Relaxed structures from a DFT study of these cases:
- (cyclopentadienyl)tris(dimethylamido)hafnium adsorbed on a full inhibitor layer of 3-hexyne (bound by hexyne → C6H9* + ½ H2; 2.7 per nm²) on bare Cu(111)
- the reaction HfCp(NMe2)3 → C11H22HfN3* + H* (by C-H scission; HfCp(NMe2)3 = (cyclopentadienyl)tris(dimethylamido)hafnium) at a full inhibitor layer of 3-hexyne (bound by hexyne → C6H9* + ½ H2; 2.7 per nm²) on bare Cu(111)
- the reaction HfCp(NMe2)3 → Hf(C5H5)(NMe2)2* + NMe2* (HfCp(NMe2)3 = (cyclopentadienyl)tris(dimethylamido)hafnium) at a full inhibitor layer of 3-hexyne (bound by hexyne → C6H9* + ½ H2; 2.7 per nm²) on bare Cu(111)
- (cyclopentadienyl)tris(dimethylamido)hafnium adsorbed on a full inhibitor layer of 3-hexyne (bound by hexyne → C6H9* + ½ H2; 2.7 per nm²), less one molecule per cell, on bare Cu(111)
- the reaction HfCp(NMe2)3 → C11H22HfN3* + H* (by C-H scission; HfCp(NMe2)3 = (cyclopentadienyl)tris(dimethylamido)hafnium) at a full inhibitor layer of 3-hexyne (bound by hexyne → C6H9* + ½ H2; 2.7 per nm²), less one molecule per cell, on bare Cu(111)
- the reaction HfCp(NMe2)3 → Hf(C5H5)(NMe2)2* + NMe2* (HfCp(NMe2)3 = (cyclopentadienyl)tris(dimethylamido)hafnium) at a full inhibitor layer of 3-hexyne (bound by hexyne → C6H9* + ½ H2; 2.7 per nm²), less one molecule per cell, on bare Cu(111)

They can include metastable forms and reference structures, such as a clean host or a free molecule. Learned potentials proposed many of the starting structures, and made any amorphous part.

A slab (C29Cu108H50HfN3), relaxed in r2SCAN+rVV10 with the first 54 atoms held:
191
Lattice="13.0813 0 0 -6.5407 11.3288 0 0 0 27.5" pbc="T T F"
Cu 2.907 0 6
Cu 7.267 0 6
Cu 11.628 0 6
Cu 0.727 1.259 6
Cu 5.087 1.259 6
Cu 9.448 1.259 6
Cu -1.454 2.518 6
Cu 2.907 2.518 6
Cu 7.267 2.518 6
Cu 0.727 3.776 6
Cu 5.087 3.776 6
Cu 9.448 3.776 6
Cu -1.454 5.035 6
Cu 2.907 5.035 6
Cu 7.267 5.035 6
Cu -3.634 6.294 6
Cu 0.727 6.294 6
Cu 5.087 6.294 6
Cu -1.454 7.553 6
Cu 2.907 7.553 6
Cu 7.267 7.553 6
Cu -3.634 8.811 6
Cu 0.727 8.811 6
Cu 5.087 8.811 6
Cu -5.814 10.07 6
Cu -1.453 10.07 6
Cu 2.907 10.07 6
Cu 1.454 0 8.055
Cu 5.814 0 8.055
Cu 10.174 0 8.055
Cu -0.727 1.259 8.055
Cu 3.634 1.259 8.055
Cu 7.994 1.259 8.055
Cu 1.454 2.518 8.055
Cu 5.814 2.518 8.055
Cu 10.174 2.518 8.055
Cu -0.727 3.776 8.055
Cu 3.634 3.776 8.055
Cu 7.994 3.776 8.055
Cu -2.907 5.035 8.055
Cu 1.454 5.035 8.055
Cu 5.814 5.035 8.055
Cu -0.727 6.294 8.055
Cu 3.634 6.294 8.055
Cu 7.994 6.294 8.055
Cu -2.907 7.553 8.055
Cu 1.454 7.553 8.055
Cu 5.814 7.553 8.055
Cu -5.087 8.811 8.055
Cu -0.727 8.811 8.055
Cu 3.634 8.811 8.055
Cu -2.907 10.07 8.055
Cu 1.454 10.07 8.055
Cu 5.814 10.07 8.055
Cu 2.183 1.227 10.111
Cu 6.527 1.25 10.128
Cu 10.888 1.235 10.074
Cu 0.005 2.512 10.117
Cu 4.36 2.503 10.096
Cu 8.719 2.503 10.084
Cu -2.174 3.772 10.106
Cu 2.157 3.758 10.09
Cu 6.529 3.794 10.101
Cu -0.007 5.016 10.143
Cu 4.315 5.046 10.133
Cu 8.695 5.022 10.106
Cu -2.178 6.256 10.092
Cu 2.167 6.283 10.083
Cu 6.515 6.295 10.103
Cu 0.006 7.525 10.097
Cu 4.371 7.544 10.134
Cu 8.713 7.541 10.085
Cu -2.175 8.812 10.075
Cu 2.179 8.815 10.074
Cu 6.535 8.783 10.128
Cu 4.373 10.035 10.121
Cu -4.349 10.071 10.101
Cu -0.022 10.082 10.108
Cu -2.169 11.328 10.107
Cu 2.146 11.323 10.117
Cu 6.528 11.308 10.079
Cu 0.733 1.185 12.124
Cu 9.445 1.258 12.123
Cu 11.603 2.444 12.093
Cu 2.894 2.496 12.099
Cu 7.278 2.579 12.095
Cu 5.049 3.795 12.1
Cu 9.424 3.764 12.112
Cu -3.603 6.264 12.106
Cu -1.463 7.54 12.065
Cu 2.878 7.576 12.084
Cu -3.624 8.778 12.104
Cu 0.738 8.81 12.075
Cu -5.771 10.08 12.095
Cu 2.904 10.076 12.116
Cu 5.09 11.307 12.123
Cu 5.092 1.376 12.216
Cu 0.704 3.626 12.24
Cu -1.479 4.994 12.232
Cu 2.79 5.007 12.191
Cu 7.224 5.086 12.196
Cu 4.959 6.23 12.241
Cu 0.729 6.379 12.189
Cu 7.38 7.553 12.178
Cu -1.493 9.969 12.181
Cu -3.572 11.315 12.216
Cu 0.739 11.32 12.232
Cu 5.098 8.823 12.263
C 5.776 0.12 13.688
C -0.005 4.92 13.727
C 1.34 5.051 13.686
C 6.572 6.385 13.673
C 5.662 7.404 13.725
C -2.119 11.327 13.67
C -1.237 5.007 14.354
C 5.243 8.533 14.407
C 0.418 11.216 14.364
H 7.607 0.725 14.609
H 10.723 1.122 14.622
H -1.73 4.075 14.616
H -1.31 7.146 14.621
H 4.179 8.657 14.589
H -0.009 9.138 14.715
H 3.156 4.787 14.817
H 7.894 5.083 14.765
H 2.537 7.234 14.777
H 2.618 0.019 14.863
H 7.198 9.318 14.854
C 3.698 0.104 15.008
H 0.464 0.971 14.988
H 5.594 4.123 14.983
C 2.13 5.124 14.985
C 7.036 5.73 14.969
H 3.724 2.262 15.094
C -1.706 6.237 15.082
H -2.797 6.307 15.078
H 1.667 9.598 15.052
C 0.63 9.931 15.115
C 6.177 9.361 15.245
H -0.353 2.503 15.307
H 5.867 10.407 15.277
H 9.342 3.294 15.39
C 10.063 1.188 15.479
C 2.138 6.548 15.531
C 5.938 4.921 15.648
H 7.385 6.529 15.638
H -2.533 10.577 15.623
C 4.035 1.414 15.713
C 0.341 1.775 15.736
H 1.676 4.446 15.717
H 1.315 2.275 15.827
H 1.127 6.88 15.776
H 5.112 1.501 15.88
C 9.337 2.332 15.886
H 5.083 5.556 15.891
H -1.373 6.206 16.126
H 0.393 10.074 16.176
H 6.194 8.993 16.281
H 3.637 10.47 16.349
C 9.768 0.141 16.388
H 2.755 6.618 16.43
H 6.302 4.464 16.571
H 3.528 1.486 16.676
N -0.128 1.289 17.018
C 8.598 1.992 17.045
H -5.355 10.957 17.007
C 8.862 0.637 17.352
H 7.94 2.645 17.599
C 0.856 0.448 17.663
Hf 11.105 1.817 17.687
H -0.267 5.276 17.721
H -2.644 5.722 17.838
H 1.755 1.02 17.936
H 0.338 3.656 18.117
N -1.76 3.813 18.095
H 8.456 0.088 18.188
H 9.301 4.402 18.15
C -0.445 4.382 18.339
C 10.292 4.786 18.397
H 0.447 0.015 18.577
H 4.192 10.345 18.866
H -0.332 4.696 19.389
N 11.148 0.968 19.539
H -2.79 5.051 19.466
C 4.354 10.895 19.795
H 5.206 10.424 20.308
H 3.471 10.745 20.437
H -1.49 2.734 20.583
C 11.41 1.676 20.776
H 12.292 1.267 21.292
H 10.564 1.598 21.475

A slab (C29Cu108H50HfN3), relaxed in r2SCAN+rVV10 with the first 54 atoms held:
191
Lattice="13.0813 0 0 -6.5407 11.3288 0 0 0 27.5" pbc="T T F"
Cu 2.907 0 6
Cu 7.267 0 6
Cu 11.628 0 6
Cu 0.727 1.259 6
Cu 5.087 1.259 6
Cu 9.448 1.259 6
Cu -1.454 2.518 6
Cu 2.907 2.518 6
Cu 7.267 2.518 6
Cu 0.727 3.776 6
Cu 5.087 3.776 6
Cu 9.448 3.776 6
Cu -1.454 5.035 6
Cu 2.907 5.035 6
Cu 7.267 5.035 6
Cu -3.634 6.294 6
Cu 0.727 6.294 6
Cu 5.087 6.294 6
Cu -1.454 7.553 6
Cu 2.907 7.553 6
Cu 7.267 7.553 6
Cu -3.634 8.811 6
Cu 0.727 8.811 6
Cu 5.087 8.811 6
Cu -5.814 10.07 6
Cu -1.453 10.07 6
Cu 2.907 10.07 6
Cu 1.454 0 8.055
Cu 5.814 0 8.055
Cu 10.174 0 8.055
Cu -0.727 1.259 8.055
Cu 3.634 1.259 8.055
Cu 7.994 1.259 8.055
Cu 1.454 2.518 8.055
Cu 5.814 2.518 8.055
Cu 10.174 2.518 8.055
Cu -0.727 3.776 8.055
Cu 3.634 3.776 8.055
Cu 7.994 3.776 8.055
Cu -2.907 5.035 8.055
Cu 1.454 5.035 8.055
Cu 5.814 5.035 8.055
Cu -0.727 6.294 8.055
Cu 3.634 6.294 8.055
Cu 7.994 6.294 8.055
Cu -2.907 7.553 8.055
Cu 1.454 7.553 8.055
Cu 5.814 7.553 8.055
Cu -5.087 8.811 8.055
Cu -0.727 8.811 8.055
Cu 3.634 8.811 8.055
Cu -2.907 10.07 8.055
Cu 1.454 10.07 8.055
Cu 5.814 10.07 8.055
Cu 8.682 0 10.122
Cu 2.18 1.224 10.107
Cu 6.524 1.249 10.137
Cu 10.886 1.238 10.076
Cu 0.003 2.512 10.117
Cu 4.362 2.495 10.1
Cu 8.719 2.505 10.085
Cu -2.172 3.774 10.115
Cu 2.156 3.754 10.08
Cu 6.532 3.795 10.097
Cu -0.009 5.017 10.149
Cu 4.321 5.042 10.123
Cu 8.697 5.023 10.108
Cu -2.173 6.253 10.103
Cu 2.168 6.287 10.072
Cu 6.518 6.295 10.1
Cu 0.005 7.528 10.098
Cu 4.371 7.544 10.126
Cu 8.717 7.538 10.083
Cu -2.171 8.809 10.075
Cu 2.178 8.82 10.072
Cu 6.535 8.784 10.125
Cu 4.371 10.038 10.121
Cu -4.348 10.066 10.097
Cu -0.018 10.086 10.115
Cu -2.168 11.326 10.106
Cu 6.525 11.308 10.078
Cu 0.73 1.187 12.122
Cu 9.443 1.262 12.129
Cu 11.606 2.446 12.1
Cu 2.892 2.494 12.09
Cu 7.271 2.58 12.096
Cu 5.054 3.781 12.096
Cu 9.424 3.765 12.115
Cu 2.802 5.009 12.144
Cu -3.597 6.261 12.114
Cu -1.457 7.533 12.077
Cu 2.879 7.584 12.073
Cu -3.62 8.774 12.099
Cu 0.738 8.815 12.079
Cu -5.774 10.08 12.088
Cu 2.898 10.084 12.115
Cu 5.085 11.311 12.128
Cu 5.073 1.353 12.245
Cu 0.712 3.631 12.239
Cu 7.223 5.088 12.196
Cu 4.961 6.226 12.225
Cu 0.738 6.381 12.184
Cu 7.383 7.555 12.169
Cu 5.091 8.825 12.249
Cu -1.486 9.97 12.175
Cu -3.578 11.309 12.195
Cu 7.271 0.01 12.258
Cu -1.469 4.991 12.274
C 1.378 5.078 13.656
C 6.559 6.406 13.658
C 5.634 7.412 13.711
C -2.137 11.258 13.695
C 5.741 0.097 13.762
C 0.049 4.88 13.778
C -1.176 4.929 14.41
C 5.226 8.542 14.395
C 0.428 11.299 14.381
H 3.336 5.07 14.548
H 7.522 0.876 14.616
H -1.647 3.975 14.643
H 4.165 8.688 14.582
H 0.331 9.169 14.711
H 2.55 0.175 14.774
H 10.856 1.429 14.788
H 7.912 5.156 14.761
H -1.18 7.04 14.843
H -3.375 9.058 14.783
H 7.207 9.253 14.843
C 2.294 5.172 14.866
H 2.29 7.33 14.879
C 7.044 5.791 14.963
C -2.965 11.178 14.974
H 5.634 4.153 15.056
H -2.739 6.248 15.095
H 1.903 9.901 15.082
C 0.823 10.053 15.127
H 0.539 2.658 15.225
H 8.985 3.277 15.21
C -1.658 6.121 15.192
C 6.183 9.369 15.208
H 5.928 10.429 15.15
H 2.09 4.335 15.541
C -2.979 9.756 15.529
C 10.148 1.428 15.607
C 2.112 6.507 15.579
H 7.392 6.611 15.606
H 3.998 0.542 15.712
H -0.196 1.135 15.727
C 5.969 4.986 15.683
C 9.159 2.411 15.835
H -1.973 9.423 15.789
H 5.105 5.613 15.91
H 1.096 6.617 15.965
C 0.325 2.018 16.096
H 0.546 10.144 16.185
H -1.434 5.982 16.259
H 6.16 9.07 16.265
H 2.812 6.602 16.413
H -3.606 9.698 16.422
H 1.296 1.687 16.498
C 10.037 0.45 16.621
H 6.351 4.58 16.622
H 4.123 10.905 16.738
H 8.763 4.858 16.861
C 8.426 2.036 16.988
H 0.529 4.582 17.001
N -0.447 2.697 17.111
H 7.605 2.585 17.427
C 8.968 0.822 17.475
H -3.551 6.256 17.612
C 0.321 3.774 17.715
C 9.104 5.261 17.812
Hf 10.745 2.525 17.853
H 1.288 3.408 18.093
H 8.637 0.281 18.349
N 10.071 4.385 18.438
H 8.222 5.417 18.455
H -0.213 4.216 18.56
H 0.088 1.133 19.342
H -2.006 5.94 19.471
N 11.194 1.732 19.676
C -2.537 4.996 19.669
C 12.392 1.043 20.101
H -1.86 4.329 20.205
H 9.705 5.236 20.34
H 5.668 11.3 20.278
H 9.255 2.183 20.354
C 10.15 1.641 20.675
H 9.859 0.599 20.879
H -0.302 1.459 21.044
H 10.471 2.082 21.631

A slab (C18Cu108H27), relaxed in r2SCAN+rVV10 with the first 54 atoms held:
153
Lattice="13.0813 0 0 -6.5407 11.3288 0 0 0 25" pbc="T T F"
Cu 2.907 0 6
Cu 7.267 0 6
Cu 11.628 0 6
Cu 0.727 1.259 6
Cu 5.087 1.259 6
Cu 9.448 1.259 6
Cu -1.454 2.518 6
Cu 2.907 2.518 6
Cu 7.267 2.518 6
Cu 0.727 3.776 6
Cu 5.087 3.776 6
Cu 9.448 3.776 6
Cu -1.454 5.035 6
Cu 2.907 5.035 6
Cu 7.267 5.035 6
Cu -3.634 6.294 6
Cu 0.727 6.294 6
Cu 5.087 6.294 6
Cu -1.454 7.553 6
Cu 2.907 7.553 6
Cu 7.267 7.553 6
Cu -3.634 8.811 6
Cu 0.727 8.811 6
Cu 5.087 8.811 6
Cu -5.814 10.07 6
Cu -1.453 10.07 6
Cu 2.907 10.07 6
Cu 1.454 0 8.056
Cu 5.814 0 8.056
Cu 10.174 0 8.056
Cu -0.727 1.259 8.056
Cu 3.634 1.259 8.056
Cu 7.994 1.259 8.056
Cu 1.454 2.518 8.056
Cu 5.814 2.518 8.056
Cu 10.174 2.518 8.056
Cu -0.727 3.776 8.056
Cu 3.634 3.776 8.056
Cu 7.994 3.776 8.056
Cu -2.907 5.035 8.056
Cu 1.454 5.035 8.056
Cu 5.814 5.035 8.056
Cu -0.727 6.294 8.056
Cu 3.634 6.294 8.056
Cu 7.994 6.294 8.056
Cu -2.907 7.553 8.056
Cu 1.454 7.553 8.056
Cu 5.814 7.553 8.056
Cu -5.087 8.811 8.056
Cu -0.727 8.811 8.056
Cu 3.634 8.811 8.056
Cu -2.907 10.07 8.056
Cu 1.454 10.07 8.056
Cu 5.814 10.07 8.056
Cu 2.166 1.238 10.086
Cu 10.889 1.242 10.076
Cu 6.528 1.265 10.107
Cu 0.002 2.516 10.11
Cu 4.361 2.498 10.083
Cu 8.733 2.511 10.08
Cu 2.174 3.728 10.127
Cu -2.171 3.783 10.109
Cu 6.538 3.787 10.109
Cu -0.003 5.024 10.141
Cu 4.319 5.036 10.137
Cu 8.699 5.026 10.112
Cu -2.169 6.27 10.11
Cu 2.164 6.281 10.074
Cu 6.515 6.287 10.108
Cu 0.002 7.54 10.109
Cu 4.359 7.531 10.129
Cu 8.708 7.534 10.085
Cu -2.175 8.827 10.093
Cu 2.167 8.816 10.076
Cu 6.525 8.765 10.116
Cu 4.364 10.028 10.123
Cu -4.359 10.071 10.102
Cu -0.033 10.084 10.111
Cu -2.192 11.323 10.143
Cu 2.178 11.323 10.079
Cu 6.517 11.299 10.07
Cu 7.315 0.029 12.107
Cu 0.657 1.183 12.103
Cu 9.445 1.262 12.136
Cu 11.592 2.454 12.097
Cu 7.317 2.568 12.111
Cu 5.063 3.769 12.089
Cu 9.432 3.779 12.117
Cu -3.594 6.277 12.114
Cu -1.46 7.585 12.094
Cu 2.864 7.579 12.073
Cu -3.637 8.789 12.087
Cu 0.725 8.853 12.112
Cu 7.243 10.045 12.079
Cu 2.884 10.08 12.126
Cu 5.052 11.306 12.125
Cu 5.218 1.323 12.212
Cu 2.939 2.418 12.164
Cu 0.727 3.613 12.225
Cu -1.464 5.009 12.244
Cu 2.795 5.006 12.18
Cu 7.231 5.081 12.204
Cu 4.968 6.221 12.239
Cu 0.733 6.397 12.173
Cu 7.363 7.539 12.189
Cu 5.07 8.806 12.242
Cu -3.758 11.285 12.195
Cu -1.466 10.063 12.262
C 3.637 1.173 13.643
C 4.546 0.151 13.699
C 0.006 4.757 13.734
C 1.318 5.11 13.668
C 6.522 6.355 13.704
C 5.705 7.432 13.753
C -1.206 4.823 14.389
C 5.222 8.574 14.365
C -1.601 10.381 14.435
H -1.762 3.9 14.535
H 4.157 8.629 14.573
H -0.54 10.21 14.601
H 2.348 7.394 14.696
H 2.454 2.581 14.765
H 7.075 4.579 14.781
H 3.181 4.996 14.753
H 7.133 9.482 14.762
C 3.261 1.867 14.943
H 4.875 3.301 14.889
C 2.135 5.255 14.946
H -1.109 6.908 14.872
C 6.971 5.651 14.979
H -3.597 9.808 14.974
H 5.751 10.549 15.045
C 6.105 9.52 15.132
C -1.606 6.003 15.228
H 7.989 6.008 15.182
H -2.685 6.166 15.183
H -2.382 8.577 15.331
C -2.573 9.65 15.317
C 2.065 6.683 15.48
H 2.862 1.104 15.624
C 4.454 2.567 15.585
H 1.759 4.556 15.703
H 5.244 1.851 15.823
H 1.054 6.938 15.799
H 5.048 5.585 15.973
C 6.077 5.88 16.19
H 6.112 9.255 16.197
H -1.33 5.846 16.279
H 2.742 6.813 16.328
H -2.495 10.014 16.349
H 4.163 3.085 16.501
H 6.067 6.929 16.487
H 6.427 5.289 17.038

A slab (C29Cu108H50HfN3), relaxed in r2SCAN+rVV10 with the first 54 atoms held:
191
Lattice="13.0813 0 0 -6.5407 11.3288 0 0 0 27.5" pbc="T T F"
Cu 2.907 0 6
Cu 7.267 0 6
Cu 11.628 0 6
Cu 0.727 1.259 6
Cu 5.087 1.259 6
Cu 9.448 1.259 6
Cu -1.454 2.518 6
Cu 2.907 2.518 6
Cu 7.267 2.518 6
Cu 0.727 3.776 6
Cu 5.087 3.776 6
Cu 9.448 3.776 6
Cu -1.454 5.035 6
Cu 2.907 5.035 6
Cu 7.267 5.035 6
Cu -3.634 6.294 6
Cu 0.727 6.294 6
Cu 5.087 6.294 6
Cu -1.454 7.553 6
Cu 2.907 7.553 6
Cu 7.267 7.553 6
Cu -3.634 8.811 6
Cu 0.727 8.811 6
Cu 5.087 8.811 6
Cu -5.814 10.07 6
Cu -1.453 10.07 6
Cu 2.907 10.07 6
Cu 1.454 0 8.055
Cu 5.814 0 8.055
Cu 10.174 0 8.055
Cu -0.727 1.259 8.055
Cu 3.634 1.259 8.055
Cu 7.994 1.259 8.055
Cu 1.454 2.518 8.055
Cu 5.814 2.518 8.055
Cu 10.174 2.518 8.055
Cu -0.727 3.776 8.055
Cu 3.634 3.776 8.055
Cu 7.994 3.776 8.055
Cu -2.907 5.035 8.055
Cu 1.454 5.035 8.055
Cu 5.814 5.035 8.055
Cu -0.727 6.294 8.055
Cu 3.634 6.294 8.055
Cu 7.994 6.294 8.055
Cu -2.907 7.553 8.055
Cu 1.454 7.553 8.055
Cu 5.814 7.553 8.055
Cu -5.087 8.811 8.055
Cu -0.727 8.811 8.055
Cu 3.634 8.811 8.055
Cu -2.907 10.07 8.055
Cu 1.454 10.07 8.055
Cu 5.814 10.07 8.055
Cu 8.689 0.012 10.146
Cu 2.177 1.227 10.104
Cu 6.522 1.242 10.134
Cu 10.889 1.234 10.071
Cu -0.011 2.512 10.136
Cu 4.36 2.501 10.095
Cu 8.718 2.503 10.079
Cu -2.171 3.772 10.116
Cu 2.152 3.754 10.08
Cu 6.53 3.796 10.09
Cu -0.005 5.02 10.145
Cu 4.321 5.048 10.123
Cu 8.704 5.005 10.128
Cu -2.174 6.255 10.097
Cu 2.17 6.29 10.068
Cu 6.517 6.294 10.099
Cu 0.003 7.531 10.094
Cu 4.371 7.548 10.135
Cu 8.715 7.536 10.08
Cu -2.179 8.81 10.071
Cu 2.175 8.821 10.071
Cu 6.536 8.781 10.127
Cu 4.369 10.036 10.126
Cu -4.352 10.068 10.098
Cu -0.022 10.083 10.109
Cu -2.175 11.327 10.103
Cu 6.527 11.308 10.075
Cu 0.727 1.189 12.123
Cu 11.616 2.439 12.148
Cu 2.888 2.499 12.089
Cu 7.247 2.577 12.076
Cu 5.046 3.796 12.091
Cu 2.799 5.013 12.134
Cu -3.593 6.266 12.112
Cu -1.458 7.55 12.069
Cu 2.889 7.596 12.081
Cu -3.625 8.776 12.101
Cu 0.739 8.821 12.078
Cu -5.773 10.076 12.091
Cu 2.9 10.086 12.124
Cu 5.104 11.286 12.12
Cu 9.448 1.256 12.169
Cu 5.071 1.372 12.227
Cu 9.429 3.764 12.161
Cu -1.45 5.033 12.247
Cu 7.229 5.076 12.192
Cu 4.964 6.232 12.237
Cu 0.75 6.398 12.168
Cu 7.384 7.543 12.169
Cu -1.5 9.975 12.167
Cu -3.597 11.317 12.199
Cu 0.71 3.636 12.254
Cu 5.107 8.812 12.271
Cu 0.722 11.326 12.274
H 10.185 2.513 13.1
C 1.376 5.099 13.647
C 5.691 0.101 13.678
C 6.586 6.362 13.668
C 5.672 7.382 13.726
C -2.206 11.296 13.668
C 0.043 4.902 13.764
C -1.187 5.009 14.385
C 5.341 8.535 14.42
C 0.321 11.178 14.382
H 3.332 5 14.541
H -1.732 4.085 14.567
H 4.293 8.747 14.621
H 9.792 0.195 14.68
H 7.465 0.699 14.684
H -0.137 9.113 14.719
H 8.678 2.279 14.76
H 7.99 5.155 14.753
H -1.169 7.126 14.783
H 2.485 7.321 14.791
H 5.752 4.009 14.902
C 2.298 5.179 14.854
H 7.375 9.075 14.863
H -4.014 11.234 14.852
C 7.076 5.72 14.961
C -2.933 11.309 15.009
H -2.72 6.349 15.084
H 1.527 9.526 15.098
C 0.499 9.893 15.144
H 6.217 10.373 15.147
C -1.638 6.216 15.163
C 6.364 9.292 15.222
H 3.612 2.126 15.275
H 0.219 2.931 15.352
C 2.211 6.548 15.517
C 9.361 2.537 15.563
H 2.046 4.382 15.561
C 6.044 4.799 15.603
H -2.628 10.408 15.559
H 7.342 6.525 15.66
C 9.912 0.249 15.774
C 3.934 1.232 15.818
H 9.457 3.583 15.838
H 5.145 5.355 15.88
H 1.196 6.768 15.857
H 5.01 1.318 15.988
H -0.286 1.404 16.06
H 4.255 11.008 16.059
N 10.057 1.639 16.21
H -1.383 6.116 16.229
H 0.226 10.018 16.202
H 2.498 11.122 16.245
C 0.275 2.329 16.266
H 6.311 9.014 16.283
H 1.318 2.035 16.431
H 2.892 6.616 16.37
H 6.445 4.327 16.505
H 3.435 1.214 16.791
H 0.422 4.956 16.935
N -0.274 3.033 17.427
C 0.46 4.229 17.753
H 1.52 4.006 17.939
Hf 11.23 1.97 18.016
H 7.126 10.243 17.966
H 8.491 3.65 18.095
H 4.726 9.516 18.234
H 0.98 0.609 18.293
N 12.019 0.151 18.444
H 0.05 4.698 18.647
C -6.208 11.112 18.588
H -2.394 5.061 18.702
C 9.255 3.366 18.803
H 3.549 10.702 18.793
C 4.601 10.406 18.867
C 10.407 4.109 19.127
H 8.53 1.386 19.525
C 9.28 2.163 19.554
H -5.971 10.85 19.63
H 4.792 10.103 19.907
C -1.928 3.366 20.077
C 10.448 2.169 20.353
H -0.987 3.659 20.52
H 10.758 1.39 21.033

A slab (C29Cu108H50HfN3), relaxed in r2SCAN+rVV10 with the first 54 atoms held:
191
Lattice="13.0813 0 0 -6.5407 11.3288 0 0 0 27.5" pbc="T T F"
Cu 2.907 0 6
Cu 7.267 0 6
Cu 11.628 0 6
Cu 0.727 1.259 6
Cu 5.087 1.259 6
Cu 9.448 1.259 6
Cu -1.454 2.518 6
Cu 2.907 2.518 6
Cu 7.267 2.518 6
Cu 0.727 3.776 6
Cu 5.087 3.776 6
Cu 9.448 3.776 6
Cu -1.454 5.035 6
Cu 2.907 5.035 6
Cu 7.267 5.035 6
Cu -3.634 6.294 6
Cu 0.727 6.294 6
Cu 5.087 6.294 6
Cu -1.454 7.553 6
Cu 2.907 7.553 6
Cu 7.267 7.553 6
Cu -3.634 8.811 6
Cu 0.727 8.811 6
Cu 5.087 8.811 6
Cu -5.814 10.07 6
Cu -1.453 10.07 6
Cu 2.907 10.07 6
Cu 1.454 0 8.055
Cu 5.814 0 8.055
Cu 10.174 0 8.055
Cu -0.727 1.259 8.055
Cu 3.634 1.259 8.055
Cu 7.994 1.259 8.055
Cu 1.454 2.518 8.055
Cu 5.814 2.518 8.055
Cu 10.174 2.518 8.055
Cu -0.727 3.776 8.055
Cu 3.634 3.776 8.055
Cu 7.994 3.776 8.055
Cu -2.907 5.035 8.055
Cu 1.454 5.035 8.055
Cu 5.814 5.035 8.055
Cu -0.727 6.294 8.055
Cu 3.634 6.294 8.055
Cu 7.994 6.294 8.055
Cu -2.907 7.553 8.055
Cu 1.454 7.553 8.055
Cu 5.814 7.553 8.055
Cu -5.087 8.811 8.055
Cu -0.727 8.811 8.055
Cu 3.634 8.811 8.055
Cu -2.907 10.07 8.055
Cu 1.454 10.07 8.055
Cu 5.814 10.07 8.055
Cu 4.344 0.002 10.129
Cu 8.724 0.018 10.118
Cu 2.17 1.247 10.081
Cu 10.876 1.24 10.105
Cu 6.521 1.253 10.109
Cu -0.008 2.508 10.127
Cu 4.377 2.529 10.117
Cu 8.753 2.502 10.078
Cu 2.175 3.73 10.124
Cu -2.154 3.784 10.102
Cu 6.541 3.775 10.065
Cu 0 5.022 10.137
Cu 4.317 5.032 10.123
Cu 8.717 5 10.136
Cu -2.168 6.273 10.104
Cu 2.164 6.281 10.074
Cu 6.534 6.276 10.145
Cu -0.005 7.539 10.098
Cu 4.347 7.519 10.1
Cu 8.687 7.521 10.111
Cu -2.194 8.828 10.095
Cu 2.156 8.819 10.064
Cu 6.539 8.757 10.105
Cu -4.37 10.068 10.105
Cu -0.027 10.101 10.125
Cu 4.352 10.056 10.066
Cu 6.525 11.297 10.066
Cu 7.322 2.538 12.031
Cu 0.674 1.172 12.095
Cu 11.615 2.437 12.143
Cu 5.129 3.846 12.139
Cu -3.598 6.274 12.112
Cu -1.471 7.603 12.085
Cu 2.87 7.596 12.082
Cu -3.682 8.771 12.092
Cu 0.71 8.849 12.089
Cu 5.046 8.811 12.083
Cu 7.226 10.02 12.113
Cu 2.916 10.05 12.087
Cu 5.08 11.271 12.1
Cu 7.348 0.026 12.173
Cu 5.193 1.338 12.214
Cu 2.954 2.428 12.167
Cu 0.737 3.61 12.229
Cu 9.506 3.76 12.159
Cu 2.806 5.015 12.169
Cu 7.355 4.955 12.189
Cu -1.427 5.068 12.246
Cu 4.955 6.326 12.201
Cu 0.743 6.416 12.157
Cu -1.467 10.081 12.237
Cu -3.755 11.277 12.159
Cu 7.254 7.538 12.311
Cu 9.432 1.223 12.428
H 10.26 2.567 13.153
C 4.538 0.152 13.702
C 3.592 1.139 13.654
C 0.067 4.818 13.677
C 1.401 5.137 13.653
C 5.966 5.065 13.675
C 6.202 6.401 13.769
H 3.17 9.867 14.147
H 7.196 0.312 14.196
C 8.174 0.829 14.222
H 7.98 1.879 14.423
C -1.103 4.995 14.395
C -1.641 10.336 14.389
C 6.805 7.417 14.477
H 6.291 8.374 14.542
H -0.218 0.589 14.612
H 4.685 3.648 14.632
H -1.732 4.127 14.571
H 2.961 7.284 14.62
H -0.595 10.127 14.594
H 2.705 2.732 14.801
H -0.895 7.095 14.789
C 2.992 1.686 14.94
H 6.366 3.414 14.929
C 5.601 4.197 14.868
H 3.105 4.851 14.949
H -2.641 8.493 14.853
H 1.6 9.683 14.945
C 2.12 5.319 14.985
H -3.661 9.927 14.969
H 2.039 1.156 15.065
C 2.587 10.153 15.06
N 9.033 0.254 15.181
H 8.426 6.236 15.237
C -2.655 9.54 15.156
H 8.719 3.725 15.323
C -1.324 6.205 15.257
C 2.301 6.791 15.344
H 1.348 7.321 15.337
H -2.387 6.382 15.425
H 5.185 10.842 15.417
C 7.891 7.157 15.478
H -4.479 7.976 15.514
C 12.506 0.263 15.604
H 0.321 2.789 15.692
H 1.549 4.812 15.773
H 3.095 9.708 15.916
H 4.852 1.895 16.039
H 4.882 5.824 16.113
H -6.284 11.078 16.114
C 3.838 1.527 16.199
C 5.466 4.908 16.209
H -0.843 6.087 16.239
H -2.459 9.574 16.236
C 8.878 3.412 16.348
H 2.747 6.891 16.337
N 12.003 1.377 16.392
H 3.911 0.484 16.505
H 7.467 7.051 16.483
C -0.037 2.345 16.633
H 6.443 5.17 16.613
Hf 10.029 1.176 16.787
H 7.061 2.206 16.823
H -2.22 4.295 16.806
H 4.97 4.259 16.935
H 3.397 2.09 17.025
H 0.83 1.876 17.123
C 8.01 2.616 17.137
C 10.014 3.714 17.129
H -0.39 3.149 17.279
H 1.479 10.742 17.947
N 3.571 10.926 18.068
H 2.327 9.229 18.28
C 8.614 2.428 18.402
C 9.861 3.102 18.393
H 5.63 10.816 18.42
H 4.781 9.261 18.537
C 2.329 10.311 18.487
C 4.705 10.34 18.746
H 8.207 1.858 19.223
H 10.571 3.13 19.207
H 2.144 10.438 19.565
H 4.63 10.449 19.839
